Relaxed structures: Cmcm Sr3Sn2O7(100) on I-42d ZnGeAs2(100)

2 cells of Sr3Sn2O7(100) on 1 of ZnGeAs2(100), with [010] along [010]; the film is strained by −2.2% and −2.4% in the plane and +2.0% along its normal. The learned potential PET-MAD placed the film on the substrate, for up to three pairs of terminations. DFT then relaxed up to 6 Å on each side of the interface, with the rest of the substrate held and the rest of the film rigid, and the same atoms of each slab alone.

The interface (32 As, 16 Ge, 56 O, 16 Sn, 24 Sr and 16 Zn atoms), relaxed in r2SCAN+rVV10:
160
Lattice="5.655 0 0 0 11.166 0 0 0 57.6" pbc="T T F"
Ge 5.215 6.124 7.229
Zn 0.009 0.007 8.734
As 1.708 1.556 8.873
As 4.008 9.549 9.032
As 4.843 4.76 9.145
As 0.979 6.553 9.192
Zn 0.159 2.689 10.411
Ge 2.759 0.016 10.451
Zn 2.913 5.554 10.497
Ge 5.576 8.371 10.532
As 4.245 1.413 11.864
As 1.444 4.167 11.905
As 1.402 9.747 11.915
As 4.203 6.988 11.975
Zn 0 0 13.322
Ge 2.828 2.792 13.322
Ge 0 5.583 13.322
Zn 2.828 8.374 13.322
As 1.417 1.396 14.735
As 4.241 4.187 14.732
As 1.41 6.979 14.735
As 4.241 9.77 14.739
Ge 2.828 0 16.149
Zn 0 2.792 16.149
Zn 2.828 5.583 16.149
Ge 0 8.374 16.149
As 4.238 1.396 17.563
As 1.414 4.187 17.566
As 4.245 6.979 17.563
As 1.414 9.77 17.559
Zn 0 0 18.977
Ge 2.828 2.792 18.977
Ge 0 5.583 18.977
Zn 2.828 8.374 18.977
As 1.417 1.396 20.39
As 4.241 4.187 20.387
As 1.41 6.979 20.39
As 4.241 9.77 20.394
Ge 2.828 0 21.804
Zn 0 2.792 21.804
Zn 2.828 5.583 21.804
Ge 0 8.374 21.804
As 4.238 1.396 23.218
As 1.414 4.187 23.221
As 4.245 6.979 23.218
As 1.414 9.77 23.214
Zn 0.018 0.022 24.608
Ge 2.838 2.808 24.631
Zn 2.791 8.332 24.613
Ge 0.002 5.58 24.658
As 4.242 9.754 25.93
As 1.42 1.412 26.026
As 4.219 4.194 26.088
As 1.412 6.974 26.079
Ge 2.84 11.113 27.34
Ge 5.569 8.374 27.411
Zn 0.008 2.774 27.475
Zn 2.822 5.605 27.561
As 1.247 9.951 28.797
As 4.319 1.124 28.926
As 4.516 6.843 28.941
As 1.195 4.317 29.078
Ge 2.667 2.646 29.68
Zn 2.775 8.295 29.658
O 2.753 2.495 31.52
Sr 5.377 2.778 31.741
O 2.667 8.136 31.683
O 4.97 5.25 31.806
Sr 2.547 5.538 31.768
Sr 5.343 8.248 31.762
O 5.053 10.717 31.788
Sr 2.594 10.949 31.774
O 0.832 1.431 33.469
O 1.38 4.192 33.502
O 0.819 6.995 33.567
O 1.404 9.815 33.639
Sn 5.336 10.906 33.748
Sn 2.482 2.535 33.803
Sn 5.312 5.326 33.763
Sn 2.487 8.129 33.799
O 3.626 0.887 33.942
O 4.166 3.619 33.991
O 3.633 6.476 34.033
O 4.161 9.239 34.059
Sr 5.293 2.437 35.84
O 2.135 2.537 35.827
Sr 2.491 5.25 35.834
O 5.644 5.305 35.807
Sr 5.299 8.014 35.832
O 2.134 8.104 35.844
Sr 2.511 10.807 35.815
O 5.639 10.973 35.806
O 3.897 1.098 37.568
O 3.891 3.889 37.565
O 3.897 6.68 37.568
O 3.891 9.472 37.565
Sn 2.478 2.489 37.874
Sn 5.31 5.282 37.873
Sn 2.478 8.071 37.874
Sn 5.31 10.865 37.873
O 1.069 1.091 38.139
O 1.064 3.883 38.132
O 1.069 6.674 38.139
O 1.064 9.466 38.132
Sr 5.277 2.49 39.762
Sr 2.51 5.279 39.763
Sr 5.277 8.073 39.762
Sr 2.51 10.861 39.763
O 2.765 2.496 39.936
O 5.024 5.275 39.935
O 2.765 8.079 39.936
O 5.024 10.858 39.935
O 5.593 2.491 42.179
O 2.193 5.279 42.18
O 5.593 8.074 42.179
O 2.193 10.862 42.18
Sr 2.448 2.495 42.353
Sr 5.34 5.28 42.353
Sr 2.448 8.078 42.353
Sr 5.34 10.863 42.353
O 3.89 1.098 43.976
O 3.897 3.889 43.981
O 3.89 6.681 43.976
O 3.897 9.472 43.981
Sn 5.304 2.489 44.242
Sn 2.484 5.283 44.242
Sn 5.304 8.072 44.242
Sn 2.484 10.866 44.242
O 1.063 1.091 44.548
O 1.069 3.883 44.548
O 1.063 6.674 44.548
O 1.069 9.466 44.548
Sr 2.449 2.492 46.277
O 4.933 2.48 46.287
O 2.856 5.285 46.286
Sr 5.341 5.282 46.279
Sr 2.449 8.075 46.277
O 4.933 8.063 46.287
O 2.856 10.868 46.286
Sr 5.341 10.865 46.279
O 1.079 1.101 48.011
O 1.057 3.893 48.002
O 1.079 6.684 48.011
O 1.057 9.476 48.002
Sn 5.305 2.485 48.335
Sn 2.487 5.278 48.334
Sn 5.305 8.068 48.335
Sn 2.487 10.861 48.334
O 3.905 1.08 48.613
O 3.884 3.871 48.596
O 3.905 6.663 48.613
O 3.884 9.454 48.596
Sr 2.415 2.49 50.19
Sr 5.378 5.267 50.192
Sr 2.415 8.073 50.19
Sr 5.378 10.85 50.192
O 5.614 2.495 50.365
O 2.174 5.263 50.364
O 5.614 8.078 50.365
O 2.174 10.846 50.364

The strained slab of Cmcm Sr3Sn2O7(100) alone (56 O, 16 Sn and 24 Sr atoms), relaxed in r2SCAN+rVV10:
96
Lattice="5.655 0 0 0 11.166 0 0 0 32" pbc="T T F"
O 2.691 2.497 6.679
O 5.069 5.293 6.676
O 2.702 8.103 6.677
O 5.077 10.886 6.681
Sr 5.227 2.318 6.826
Sr 2.554 5.1 6.817
Sr 5.22 7.902 6.82
Sr 2.562 10.708 6.822
O 1.365 0.744 8.571
O 0.753 3.538 8.569
O 1.365 6.328 8.554
O 0.748 9.116 8.57
Sn 2.461 2.441 8.725
Sn 5.311 5.235 8.721
Sn 2.461 8.027 8.718
Sn 5.312 10.816 8.725
O 4.17 1.336 8.947
O 3.602 4.127 8.944
O 4.169 6.92 8.946
O 3.599 9.713 8.949
O 2.147 2.432 10.781
Sr 5.293 2.538 10.802
O 5.624 5.233 10.778
Sr 2.48 5.332 10.796
O 2.147 8.01 10.779
Sr 5.292 8.118 10.801
O 5.622 10.812 10.78
Sr 2.48 10.912 10.802
O 3.888 1.092 12.527
O 3.882 3.883 12.524
O 3.888 6.675 12.527
O 3.882 9.466 12.524
Sn 2.468 2.483 12.833
Sn 5.301 5.277 12.832
Sn 2.468 8.066 12.833
Sn 5.301 10.86 12.832
O 1.06 1.086 13.098
O 1.055 3.877 13.091
O 1.06 6.669 13.098
O 1.055 9.46 13.091
Sr 5.268 2.485 14.721
Sr 2.501 5.273 14.722
Sr 5.268 8.068 14.721
Sr 2.501 10.856 14.722
O 2.756 2.49 14.895
O 5.015 5.269 14.895
O 2.756 8.073 14.895
O 5.015 10.852 14.895
O 5.584 2.486 17.139
O 2.184 5.273 17.139
O 5.584 8.069 17.139
O 2.184 10.856 17.139
Sr 2.439 2.489 17.312
Sr 5.33 5.274 17.312
Sr 2.439 8.072 17.312
Sr 5.33 10.857 17.312
O 3.881 1.092 18.935
O 3.888 3.884 18.94
O 3.881 6.675 18.935
O 3.888 9.467 18.94
Sn 5.295 2.483 19.201
Sn 2.475 5.277 19.201
Sn 5.295 8.066 19.201
Sn 2.475 10.86 19.201
O 1.054 1.086 19.507
O 1.06 3.877 19.507
O 1.054 6.669 19.507
O 1.06 9.46 19.507
Sr 2.44 2.487 21.236
O 4.923 2.474 21.246
O 2.847 5.279 21.245
Sr 5.332 5.277 21.238
Sr 2.44 8.07 21.236
O 4.923 8.057 21.246
O 2.847 10.862 21.245
Sr 5.332 10.86 21.238
O 1.07 1.095 22.97
O 1.047 3.887 22.961
O 1.07 6.678 22.97
O 1.047 9.47 22.961
Sn 5.296 2.479 23.294
Sn 2.478 5.272 23.293
Sn 5.296 8.062 23.294
Sn 2.478 10.855 23.293
O 3.895 1.075 23.572
O 3.875 3.865 23.556
O 3.895 6.658 23.572
O 3.875 9.448 23.556
Sr 2.406 2.484 25.15
Sr 2.406 8.067 25.15
Sr 5.369 5.262 25.151
Sr 5.369 10.845 25.151
O 5.604 2.49 25.324
O 2.165 5.258 25.323
O 5.604 8.073 25.324
O 2.165 10.841 25.323

The interface (32 As, 16 Ge, 56 O, 16 Sn, 24 Sr and 16 Zn atoms), relaxed in r2SCAN+rVV10:
160
Lattice="5.655 0 0 0 11.166 0 0 0 56" pbc="T T F"
As 1.062 0.611 6.55
As 4.942 9.987 6.653
Ge 2.905 10.941 8.047
Ge 0.466 8.264 8.123
Zn 0.352 2.243 8.207
Zn 2.192 6.415 8.402
As 1.391 4.216 9.333
As 4.122 1.42 9.41
As 4.322 7.1 9.387
As 1.526 9.775 9.68
Zn 5.608 0.058 10.849
Ge 2.806 2.842 10.849
Ge 5.593 5.573 10.815
Zn 2.9 8.329 10.942
As 1.417 1.396 12.282
As 4.241 4.187 12.278
As 1.41 6.979 12.282
As 4.241 9.77 12.285
Ge 2.828 0 13.695
Zn 0 2.792 13.695
Zn 2.828 5.583 13.695
Ge 0 8.374 13.695
As 4.238 1.396 15.109
As 1.414 4.187 15.113
As 4.245 6.979 15.109
As 1.414 9.77 15.105
Zn 0 0 16.523
Ge 2.828 2.792 16.523
Ge 0 5.583 16.523
Zn 2.828 8.374 16.523
As 1.417 1.396 17.937
As 4.241 4.187 17.933
As 1.41 6.979 17.937
As 4.241 9.77 17.94
Ge 2.828 0 19.35
Zn 0 2.792 19.35
Zn 2.828 5.583 19.35
Ge 0 8.374 19.35
As 4.238 1.396 20.764
As 1.414 4.187 20.768
As 4.245 6.979 20.764
As 1.414 9.77 20.76
Zn 0 0 22.178
Ge 2.828 2.792 22.178
Ge 0 5.583 22.178
Zn 2.828 8.374 22.178
As 1.447 1.329 23.609
As 4.215 4.227 23.576
As 1.401 7.011 23.619
As 4.25 9.756 23.556
Zn 0.068 2.871 24.881
Zn 2.874 5.682 25.043
Ge 5.607 8.408 25.03
Ge 2.851 11.032 25.04
As 4.181 1.484 26.246
As 1.435 4.215 26.369
As 4.38 6.961 26.496
As 1.351 9.766 26.603
Zn 0.423 0.727 27.617
Ge 2.34 2.319 27.609
Zn 2.436 7.797 27.614
Ge 5.368 5.11 27.893
As 4.431 2.479 28.995
As 1.754 5.917 29.136
O 4.535 3.418 30.744
Sr 1.448 2.891 30.784
O 1.078 6.444 30.844
O 1.121 0.347 30.868
Sr 4.307 6.071 30.868
O 4.439 8.816 30.896
Sr 1.296 8.9 30.855
Sr 4.22 0.114 30.953
O 2.49 4.35 32.517
O 3.071 1.593 32.586
O 2.544 9.932 32.748
Sn 4.205 3.262 32.829
O 3.129 7.08 32.776
Sn 1.386 0.434 32.885
Sn 1.419 6.033 32.9
Sn 4.217 8.778 32.923
O 5.362 4.924 33.021
O 0.219 2.113 33.054
O 0.264 7.671 33.174
O 5.387 10.442 33.191
O 1.73 0.501 34.926
Sr 4.229 0.546 34.931
Sr 1.367 3.308 34.916
O 3.888 3.251 34.891
O 1.728 5.935 34.935
Sr 4.249 6.101 34.945
Sr 1.379 8.929 34.946
O 3.875 8.789 34.957
O 5.637 1.882 36.675
O 5.63 4.673 36.672
O 5.637 7.465 36.675
O 5.63 10.256 36.672
Sn 1.395 0.483 36.98
Sn 4.217 3.272 36.981
Sn 1.395 6.066 36.98
Sn 4.217 8.855 36.981
O 2.808 1.875 37.246
O 2.803 4.667 37.239
O 2.808 7.458 37.246
O 2.803 10.25 37.239
Sr 4.25 0.479 38.87
Sr 1.362 3.275 38.869
Sr 4.25 6.062 38.87
Sr 1.362 8.858 38.869
O 1.108 0.476 39.042
O 4.504 3.28 39.043
O 1.108 6.059 39.042
O 4.504 8.863 39.043
O 3.933 0.48 41.287
O 1.677 3.276 41.286
O 3.933 6.063 41.287
O 1.677 8.858 41.286
Sr 1.424 0.481 41.46
Sr 4.188 3.279 41.46
Sr 1.424 6.064 41.46
Sr 4.188 8.862 41.46
O 5.63 1.882 43.083
O 5.636 4.673 43.088
O 5.63 7.465 43.083
O 5.636 10.256 43.088
Sn 4.223 0.484 43.349
Sn 1.388 3.273 43.349
Sn 4.223 6.067 43.349
Sn 1.388 8.856 43.349
O 2.803 1.875 43.655
O 2.808 4.667 43.655
O 2.803 7.458 43.655
O 2.808 10.25 43.655
Sr 1.425 0.483 45.386
O 4.595 0.486 45.393
O 1.017 3.264 45.394
Sr 4.188 3.276 45.384
Sr 1.425 6.066 45.386
O 4.595 6.069 45.393
O 1.017 8.847 45.394
Sr 4.188 8.859 45.384
O 2.818 1.885 47.118
O 2.796 4.677 47.109
O 2.818 7.468 47.118
O 2.796 10.26 47.109
Sn 4.226 0.479 47.441
Sn 1.389 3.269 47.442
Sn 4.226 6.062 47.441
Sn 1.389 8.852 47.442
O 5.644 1.864 47.72
O 5.624 4.655 47.703
O 5.644 7.447 47.72
O 5.624 10.238 47.703
Sr 1.462 0.469 49.299
Sr 4.154 3.274 49.298
Sr 1.462 6.051 49.299
Sr 4.154 8.857 49.298
O 3.913 0.464 49.471
O 1.698 3.28 49.472
O 3.913 6.047 49.471
O 1.698 8.863 49.472
